Relaxed structures: SrInGeH

One point defect at a time was put into SrInGeH: Sr vacancy; In vacancy. The perfect cell has 36 atoms. Its lattice was held, and the atoms relaxed.

A neutral Sr vacancy in SrInGeH (P3m1), 36-atom cell, spin-polarized, relaxed in r2SCAN:
{"group": "R3m", "cell": {"a": 13.303, "c": 15.457}, "sites": [["Ge", "9b", 0.2186, 0.4372, 0.8001], ["Ge", "9b", 0.2213, 0.4427, 0.1339], ["Ge", "9b", 0.2218, 0.4435, 0.4634], ["H", "9b", 0.1005, 0.5503, 0.6406], ["H", "9b", 0.1101, 0.555, 0.3027], ["H", "9b", 0.1102, 0.2203, 0.3011], ["In", "9b", 0.1046, 0.2092, 0.8542], ["In", "9b", 0.1082, 0.2165, 0.1739], ["In", "9b", 0.111, 0.2221, 0.5105], ["Sr", "3a", 0, 0, 0.3308], ["Sr", "3a", 0, 0, 0.664], ["Sr", "18c", 0.0009, 0.3338, 0.3307]]}

A neutral Sr vacancy in SrInGeH (P3m1), 36-atom cell, spin-polarized, relaxed in PBEsol:
{"group": "R3m", "cell": {"a": 13.244, "c": 15.0}, "sites": [["Ge", "9b", 0.2164, 0.4328, 0.4663], ["Ge", "9b", 0.2211, 0.4423, 0.8001], ["Ge", "9b", 0.2217, 0.1109, 0.462], ["H", "9b", 0.1085, 0.5542, 0.3152], ["H", "9b", 0.1085, 0.5543, 0.9726], ["H", "9b", 0.1102, 0.2204, 0.969], ["In", "9b", 0.1045, 0.209, 0.5235], ["In", "9b", 0.107, 0.214, 0.8357], ["In", "9b", 0.1105, 0.5553, 0.8424], ["Sr", "3a", 0, 0, 0.3291], ["Sr", "3a", 0, 0, 0.9958], ["Sr", "18c", 0.0008, 0.3362, 0.6613]]}

A neutral In vacancy in SrInGeH (P3m1), 36-atom cell, relaxed in r2SCAN:
{"group": "R3m", "cell": {"a": 13.303, "c": 15.457}, "sites": [["Ge", "9b", 0.1044, 0.2087, 0.9158], ["Ge", "9b", 0.1106, 0.5553, 0.2432], ["Ge", "9b", 0.1109, 0.5554, 0.9127], ["H", "3a", 0, 0, 0.0969], ["H", "3a", 0, 0, 0.4144], ["H", "3a", 0, 0, 0.7462], ["H", "18c", 0.0025, 0.3334, 0.7481], ["In", "3a", 0, 0, 0.288], ["In", "3a", 0, 0, 0.6211], ["In", "18c", 0.0009, 0.3304, 0.9555], ["Sr", "9b", 0.206, 0.103, 0.1011], ["Sr", "9b", 0.2202, 0.1101, 0.776], ["Sr", "9b", 0.2221, 0.4442, 0.1088]]}

A neutral In vacancy in SrInGeH (P3m1), 36-atom cell, relaxed in PBEsol:
{"group": "R3m", "cell": {"a": 13.244, "c": 15.0}, "sites": [["Ge", "9b", 0.0948, 0.1897, 0.2491], ["Ge", "9b", 0.1088, 0.5544, 0.2487], ["Ge", "9b", 0.1092, 0.5546, 0.5754], ["H", "3a", 0, 0, 0.081], ["H", "3a", 0, 0, 0.4391], ["H", "3a", 0, 0, 0.7519], ["H", "18c", 0.0053, 0.3365, 0.0845], ["In", "3a", 0, 0, 0.62], ["In", "3a", 0, 0, 0.9524], ["In", "18c", 0.0025, 0.326, 0.2867], ["Sr", "9b", 0.2053, 0.1027, 0.4363], ["Sr", "9b", 0.2212, 0.4423, 0.7682], ["Sr", "9b", 0.2218, 0.1109, 0.7744]]}
